Relaxed structures from a DFT study of Ni(CH3CH(CH2)CH3)Cl adsorbed on Al/Ni-terminated NiAl(110)

They can include metastable forms and reference structures, such as a clean host or a free molecule. Learned potentials proposed many of the starting structures, and made any amorphous part.

A slab (Al32C4ClH9Ni33), relaxed in rev-vdW-DF2 with the first 32 atoms held:
79
Lattice="9.9787 0 0 -3.3262 9.408 0 0 0 25" pbc="T T F"
Ni 0 0 6
Al 2.495 0 6
Ni 4.989 0 6
Al 7.484 0 6
Al -0.832 2.352 6
Ni 1.663 2.352 6
Al 4.158 2.352 6
Ni 6.652 2.352 6
Ni -1.663 4.704 6
Al 0.832 4.704 6
Ni 3.326 4.704 6
Al 5.821 4.704 6
Al -2.495 7.056 6
Ni 0 7.056 6
Al 2.495 7.056 6
Ni 4.989 7.056 6
Al 0.832 1.176 8.037
Ni 3.326 1.176 8.037
Al 5.821 1.176 8.037
Ni 8.316 1.176 8.037
Ni 0 3.528 8.037
Al 2.495 3.528 8.037
Ni 4.989 3.528 8.037
Al 7.484 3.528 8.037
Al -0.832 5.88 8.037
Ni 1.663 5.88 8.037
Al 4.158 5.88 8.037
Ni 6.653 5.88 8.037
Ni -1.663 8.232 8.037
Al 0.832 8.232 8.037
Ni 3.326 8.232 8.037
Al 5.821 8.232 8.037
Ni 0.013 0.016 10.031
Al 2.516 0.01 10.03
Al 4.157 2.329 10.03
Ni 6.653 2.339 10.008
Al -0.83 2.366 10.036
Ni 1.664 2.351 10.025
Al 0.819 4.697 10.034
Ni 3.315 4.684 10.027
Ni 5.008 7.045 10.026
Ni 0.01 7.059 10.007
Al 5.831 4.712 10.095
Ni 8.296 4.718 10.077
Al 7.477 7.046 10.094
Al 2.522 7.067 10.111
Ni 1.698 9.385 10.066
Al 4.157 9.377 10.113
Ni -1.607 8.301 11.947
Ni 3.346 1.163 11.978
Ni 8.359 1.244 11.966
Ni 4.946 3.446 11.95
Ni -0.01 3.537 11.981
Ni 1.608 5.815 11.966
Al 5.848 1.183 12.128
Al 7.47 3.502 12.137
Al 4.104 5.792 12.071
Al -0.814 5.902 12.133
Ni 6.675 5.873 12.132
Al 0.826 8.212 12.118
Al 5.869 8.319 12.096
Al 0.855 1.205 12.19
Al 2.476 3.495 12.189
Ni 3.358 8.196 12.248
Ni 4.99 7.014 13.817
H 2.873 8.746 14.151
Cl 6.741 5.908 14.501
H 1.888 6.444 14.46
C 3.456 7.901 14.598
C 2.478 6.928 15.268
H 4.113 8.421 15.333
H 3.803 5.187 15.398
H 0.947 8.464 15.579
C 3.176 5.816 16.052
C 1.494 7.701 16.156
H 2.437 5.161 16.539
H 0.753 7.02 16.602
H 3.829 6.234 16.835
H 2.024 8.214 16.975

A slab (Al32C4ClH9Ni33), relaxed in rev-vdW-DF2 with the first 32 atoms held:
79
Lattice="9.9787 0 0 -3.3262 9.408 0 0 0 25" pbc="T T F"
Ni 0 0 6
Al 2.495 0 6
Ni 4.989 0 6
Al 7.484 0 6
Al -0.832 2.352 6
Ni 1.663 2.352 6
Al 4.158 2.352 6
Ni 6.652 2.352 6
Ni -1.663 4.704 6
Al 0.832 4.704 6
Ni 3.326 4.704 6
Al 5.821 4.704 6
Al -2.495 7.056 6
Ni 0 7.056 6
Al 2.495 7.056 6
Ni 4.989 7.056 6
Al 0.832 1.176 8.037
Ni 3.326 1.176 8.037
Al 5.821 1.176 8.037
Ni 8.316 1.176 8.037
Ni 0 3.528 8.037
Al 2.495 3.528 8.037
Ni 4.989 3.528 8.037
Al 7.484 3.528 8.037
Al -0.832 5.88 8.037
Ni 1.663 5.88 8.037
Al 4.158 5.88 8.037
Ni 6.653 5.88 8.037
Ni -1.663 8.232 8.037
Al 0.832 8.232 8.037
Ni 3.326 8.232 8.037
Al 5.821 8.232 8.037
Al 7.479 0.001 10.031
Al 4.165 2.366 10.043
Ni 6.66 2.36 10.012
Al 0.829 4.709 10.033
Ni 3.327 4.718 10.009
Al 5.819 4.705 10.044
Ni 8.312 4.697 10.015
Ni 4.977 7.048 10.011
Al 7.473 7.046 10.046
Ni 0.009 0.015 10.076
Al 2.488 0.003 10.1
Ni 1.655 2.339 10.07
Al -0.83 2.352 10.053
Ni -0.005 7.076 10.078
Al 2.487 7.061 10.052
Ni 1.642 9.404 10.08
Ni 8.31 1.161 11.948
Ni 3.397 1.265 11.986
Ni 0.016 3.535 11.953
Ni 5.009 3.561 11.977
Ni 6.627 5.848 11.977
Ni 1.644 5.877 11.953
Ni -1.728 8.14 11.995
Ni 3.325 8.253 11.951
Al 5.849 1.21 12.144
Al 2.516 3.568 12.121
Al -0.853 5.847 12.148
Al 5.785 8.195 12.124
Al 7.497 3.519 12.165
Al 4.139 5.891 12.167
Al 0.843 1.168 12.269
Al 0.822 8.239 12.26
Ni 2.265 0.175 13.919
H 9.614 0.95 14.267
H 0.731 3.194 14.472
C 0.686 1.057 14.614
Cl 0.685 8.438 14.589
H 3.052 2.504 15.108
C 0.869 2.428 15.267
H 0.808 0.222 15.356
C 2.261 2.617 15.869
H 8.746 2.58 15.852
C -0.233 2.664 16.307
H 2.364 3.618 16.315
H 2.451 1.872 16.66
H -0.141 3.669 16.747
H -0.167 1.926 17.123

A slab (Al32C4ClH9Ni33), relaxed in rev-vdW-DF2 with the first 32 atoms held:
79
Lattice="9.9787 0 0 -3.3262 9.408 0 0 0 25" pbc="T T F"
Ni 0 0 6
Al 2.495 0 6
Ni 4.989 0 6
Al 7.484 0 6
Al -0.832 2.352 6
Ni 1.663 2.352 6
Al 4.158 2.352 6
Ni 6.652 2.352 6
Ni -1.663 4.704 6
Al 0.832 4.704 6
Ni 3.326 4.704 6
Al 5.821 4.704 6
Al -2.495 7.056 6
Ni 0 7.056 6
Al 2.495 7.056 6
Ni 4.989 7.056 6
Al 0.832 1.176 8.037
Ni 3.326 1.176 8.037
Al 5.821 1.176 8.037
Ni 8.316 1.176 8.037
Ni 0 3.528 8.037
Al 2.495 3.528 8.037
Ni 4.989 3.528 8.037
Al 7.484 3.528 8.037
Al -0.832 5.88 8.037
Ni 1.663 5.88 8.037
Al 4.158 5.88 8.037
Ni 6.653 5.88 8.037
Ni -1.663 8.232 8.037
Al 0.832 8.232 8.037
Ni 3.326 8.232 8.037
Al 5.821 8.232 8.037
Ni 5.008 0.021 10.028
Al 7.508 0.012 10.03
Ni 1.66 2.341 10.011
Al 9.145 2.327 10.031
Al 4.159 2.368 10.035
Ni 6.652 2.353 10.024
Al 5.807 4.699 10.037
Ni 8.303 4.681 10.03
Ni 0.012 7.044 10.04
Ni 5 7.063 10.014
Al 0.836 4.712 10.097
Ni 3.302 4.717 10.073
Al 2.486 7.048 10.094
Al -2.473 7.058 10.097
Ni -3.287 9.383 10.068
Al -0.827 9.385 10.1
Ni 3.391 8.305 11.945
Ni 3.365 1.246 11.964
Ni 8.334 1.165 11.982
Ni -0.048 3.442 11.951
Ni 4.973 3.54 11.979
Ni 6.598 5.823 11.971
Al 0.857 1.174 12.142
Al 2.474 3.505 12.136
Al -0.901 5.793 12.097
Ni 1.661 5.881 12.132
Al 4.165 5.904 12.121
Al 5.832 8.22 12.135
Al 0.884 8.328 12.089
Al 5.842 1.207 12.189
Al 7.46 3.494 12.185
Ni -1.629 8.192 12.168
Ni -0.02 7.069 13.822
H -1.904 8.927 14.427
Cl 1.721 5.884 14.474
H 6.628 6.204 14.581
C -1.261 8.138 14.854
H 5.963 7.786 15.071
H -0.388 8.67 15.298
C 6.551 6.92 15.42
H -1.159 5.349 15.702
C -2.042 7.336 15.903
H 5.979 6.431 16.224
C -1.285 6.131 16.47
H -2.194 8.05 16.742
H -0.285 6.408 16.833
H -1.844 5.687 17.308

A slab (Al32C4ClH9Ni33), relaxed in rev-vdW-DF2 with the first 32 atoms held:
79
Lattice="9.9787 0 0 -3.3262 9.408 0 0 0 25" pbc="T T F"
Ni 0 0 6
Al 2.495 0 6
Ni 4.989 0 6
Al 7.484 0 6
Al -0.832 2.352 6
Ni 1.663 2.352 6
Al 4.158 2.352 6
Ni 6.652 2.352 6
Ni -1.663 4.704 6
Al 0.832 4.704 6
Ni 3.326 4.704 6
Al 5.821 4.704 6
Al -2.495 7.056 6
Ni 0 7.056 6
Al 2.495 7.056 6
Ni 4.989 7.056 6
Al 0.832 1.176 8.037
Ni 3.326 1.176 8.037
Al 5.821 1.176 8.037
Ni 8.316 1.176 8.037
Ni 0 3.528 8.037
Al 2.495 3.528 8.037
Ni 4.989 3.528 8.037
Al 7.484 3.528 8.037
Al -0.832 5.88 8.037
Ni 1.663 5.88 8.037
Al 4.158 5.88 8.037
Ni 6.653 5.88 8.037
Ni -1.663 8.232 8.037
Al 0.832 8.232 8.037
Ni 3.326 8.232 8.037
Al 5.821 8.232 8.037
Al 2.49 0.004 10.033
Ni 4.987 0.01 10.014
Al 7.481 0.002 10.046
Ni 6.641 2.347 10.013
Al 9.136 2.345 10.049
Al 5.816 4.705 10.031
Al -2.495 7.056 10.049
Al 2.501 7.07 10.043
Ni 4.995 7.063 10.015
Ni 6.647 9.402 10.013
Ni 1.658 2.372 10.079
Al 4.151 2.356 10.053
Ni -1.653 4.72 10.071
Al 0.826 4.708 10.098
Ni 3.306 4.7 10.078
Ni -0.01 7.042 10.065
Ni 6.65 5.87 11.946
Ni -1.655 8.234 11.95
Ni 3.304 1.167 11.951
Ni 8.287 1.151 11.978
Ni -0.053 3.448 11.998
Ni 4.99 3.55 11.951
Ni 1.731 5.971 11.985
Ni 3.34 8.264 11.977
Al 0.807 1.143 12.144
Al 7.452 3.503 12.129
Al 4.184 5.913 12.146
Al 0.843 8.266 12.132
Al 5.801 1.188 12.165
Al 5.828 8.227 12.161
Al 2.488 3.532 12.256
Al -0.818 5.874 12.279
Ni 0.592 4.832 13.925
H -1.782 6.292 14.347
Cl 2.346 3.666 14.591
C -0.966 5.633 14.702
H -0.151 8.283 14.833
H -1.45 4.691 15.027
H 0.961 6.156 15.599
C -0.129 6.317 15.802
C -0.347 7.831 15.818
H -1.393 8.062 16.08
H 0.31 8.319 16.553
H -0.198 4.606 17.161
C -0.412 5.685 17.17
H -1.47 5.822 17.442
H 0.206 6.151 17.951

A slab (Al32C4ClH9Ni33), relaxed in rev-vdW-DF2 with the first 32 atoms held:
79
Lattice="9.9787 0 0 -3.3262 9.408 0 0 0 25" pbc="T T F"
Ni 0 0 6
Al 2.495 0 6
Ni 4.989 0 6
Al 7.484 0 6
Al -0.832 2.352 6
Ni 1.663 2.352 6
Al 4.158 2.352 6
Ni 6.652 2.352 6
Ni -1.663 4.704 6
Al 0.832 4.704 6
Ni 3.326 4.704 6
Al 5.821 4.704 6
Al -2.495 7.056 6
Ni 0 7.056 6
Al 2.495 7.056 6
Ni 4.989 7.056 6
Al 0.832 1.176 8.037
Ni 3.326 1.176 8.037
Al 5.821 1.176 8.037
Ni 8.316 1.176 8.037
Ni 0 3.528 8.037
Al 2.495 3.528 8.037
Ni 4.989 3.528 8.037
Al 7.484 3.528 8.037
Al -0.832 5.88 8.037
Ni 1.663 5.88 8.037
Al 4.158 5.88 8.037
Ni 6.653 5.88 8.037
Ni -1.663 8.232 8.037
Al 0.832 8.232 8.037
Ni 3.326 8.232 8.037
Al 5.821 8.232 8.037
Al 7.479 0.001 10.033
Al 4.164 2.366 10.046
Ni 6.658 2.358 10.015
Al 0.829 4.708 10.031
Ni 3.33 4.718 10.011
Al 5.82 4.705 10.044
Ni 8.31 4.694 10.012
Al 7.473 7.044 10.043
Ni 4.977 7.05 10.009
Ni 0.009 0.012 10.07
Al 2.49 0.005 10.1
Al -0.831 2.35 10.052
Ni 1.653 2.338 10.076
Ni -0.003 7.077 10.08
Al 2.488 7.061 10.052
Ni 1.643 9.406 10.078
Ni 0.013 3.537 11.948
Ni 8.315 1.159 11.953
Ni 3.392 1.268 11.995
Ni 5.011 3.563 11.977
Ni 1.644 5.874 11.951
Ni 6.628 5.85 11.977
Ni -1.723 8.136 11.986
Ni 3.324 8.251 11.953
Al 5.846 1.207 12.148
Al 2.518 3.574 12.124
Al -0.854 5.842 12.144
Al 5.791 8.199 12.121
Al 7.498 3.518 12.165
Al 4.142 5.894 12.167
Al 0.843 1.167 12.269
Al 0.822 8.239 12.259
Ni 2.255 0.157 13.919
H 0.653 2.379 14.265
H 8.876 0.601 14.47
C 0.898 1.353 14.615
Cl 0.594 8.302 14.588
H 6.97 8.052 15.122
C 9.642 0.729 15.267
H 1.724 1.515 15.359
H 8.8 2.664 15.838
C 6.596 8.764 15.878
C 9.05 1.697 16.299
H 5.684 8.337 16.322
H 8.131 1.279 16.739
H -2.621 8.837 16.672
H -0.214 1.885 17.117
